Relaxed structures: P4/nmm PrOI(001) on C2/m Ga2O3(100)

2 cells of PrOI(001) on 2 of Ga2O3(100), with [1-10] along [001]; the film is strained by +4.7% and +0.0% in the plane and +1.5% along its normal. The learned potential PET-MAD placed the film on the substrate, for up to three pairs of terminations. DFT then relaxed up to 6 Å on each side of the interface, with the rest of the substrate held and the rest of the film rigid, and the same atoms of each slab alone.

The interface (32 Ga, 8 I, 56 O and 8 Pr atoms), relaxed in r2SCAN+rVV10:
104
Lattice="0 5.807 0 -6.0793 0 0 0 0 53.76" pbc="T T F"
O -4.562 1.219 6.675
O -1.522 1.219 6.675
O -4.56 4.522 6.694
O -1.52 4.522 6.694
Ga -3.042 5.777 6.952
Ga -0.002 5.777 6.952
Ga -4.56 2.866 7.553
Ga -1.52 2.866 7.553
O -3.04 2.854 8.615
O 0 2.854 8.615
O -3.04 5.8 8.843
O 0 5.8 8.843
Ga -4.559 5.769 9.858
Ga -1.52 5.769 9.858
Ga -3.042 2.958 10.564
Ga -0.002 2.958 10.564
O -4.561 4.153 10.698
O -1.522 4.153 10.698
O -4.561 1.573 10.768
O -1.521 1.573 10.768
O -3.04 2.749 12.587
O 0 2.749 12.587
O -3.04 0.141 12.675
O 0 0.141 12.675
Ga -4.559 1.353 12.755
Ga -1.52 1.353 12.755
Ga -3.04 4.341 13.563
Ga 0 4.341 13.563
O -4.559 4.299 14.602
O -1.52 4.299 14.602
O -4.559 1.485 14.685
O -1.52 1.485 14.685
Ga -3.04 1.442 15.724
Ga 0 1.442 15.724
Ga -4.559 4.431 16.532
Ga -1.52 4.431 16.532
O -3.04 5.643 16.612
O 0 5.643 16.612
O -3.04 3.035 16.7
O 0 3.035 16.7
O -4.559 4.206 18.529
O -1.52 4.206 18.529
O -4.559 1.599 18.616
O -1.52 1.599 18.616
Ga -3.04 2.811 18.697
Ga 0 2.811 18.697
Ga -4.559 5.799 19.504
Ga -1.52 5.799 19.504
O -3.04 5.756 20.543
O 0 5.756 20.543
O -3.04 2.943 20.627
O 0 2.943 20.627
Ga -4.559 2.9 21.666
Ga -1.52 2.9 21.666
Ga -3.04 0.081 22.473
Ga 0 0.081 22.473
O -4.559 1.293 22.553
O -1.52 1.293 22.553
O -4.559 4.492 22.641
O -1.52 4.492 22.641
O -3.038 3.086 24.535
O -0.002 3.085 24.534
O -3.038 5.666 24.463
O -0.002 5.666 24.463
Ga -4.56 4.28 24.651
Ga -1.52 4.283 24.653
Ga -3.035 1.471 25.377
Ga -0.007 1.471 25.377
O -4.561 1.438 26.383
O -1.521 1.438 26.403
O -4.562 4.384 26.596
O -1.522 4.383 26.603
Ga -3.044 4.372 27.656
Ga 0.001 4.372 27.656
Ga -4.562 1.461 28.265
Ga -1.522 1.46 28.304
O -6.075 0.206 28.54
O -3.049 0.206 28.54
O -6.076 2.72 28.519
O -3.048 2.72 28.519
I -1.53 1.466 31.578
I -4.57 4.368 31.563
Pr -4.571 1.466 33.421
Pr -1.531 4.369 33.417
O -3.049 0.015 34.556
O -0.013 0.014 34.556
O -3.049 2.916 34.556
O -0.013 2.916 34.556
Pr -1.531 1.466 35.689
Pr -4.571 4.369 35.689
I -4.571 1.46 37.556
I -1.531 4.363 37.556
I -1.532 1.462 40.936
I -4.572 4.365 40.936
Pr -4.572 1.463 42.805
Pr -1.532 4.367 42.805
O -3.05 0.009 43.975
O -0.017 0.009 43.971
O -3.057 2.913 43.971
O -0.01 2.912 43.975
Pr -1.534 1.46 45.133
Pr -4.574 4.363 45.133
I -4.574 1.456 47.037
I -1.534 4.36 47.037

The strained slab of P4/nmm PrOI(001) alone (8 I, 8 O and 8 Pr atoms), relaxed in r2SCAN+rVV10:
24
Lattice="0 5.807 0 -6.0793 0 0 0 0 28.8" pbc="T T F"
I -1.535 1.466 6.709
I -4.575 4.369 6.709
Pr -4.573 1.467 8.573
Pr -1.533 4.37 8.573
O -3.054 0.014 9.707
O -0.014 0.014 9.708
O -3.054 2.918 9.708
O -0.014 2.918 9.707
Pr -1.534 1.467 10.841
Pr -4.574 4.37 10.841
I -4.574 1.461 12.709
I -1.534 4.364 12.709
I -1.535 1.462 16.089
I -4.575 4.366 16.089
Pr -4.575 1.464 17.958
Pr -1.535 4.367 17.958
O -3.053 0.009 19.128
O -0.02 0.01 19.124
O -3.06 2.914 19.124
O -0.013 2.913 19.128
Pr -1.537 1.46 20.286
Pr -4.577 4.364 20.286
I -4.577 1.457 22.189
I -1.537 4.361 22.189
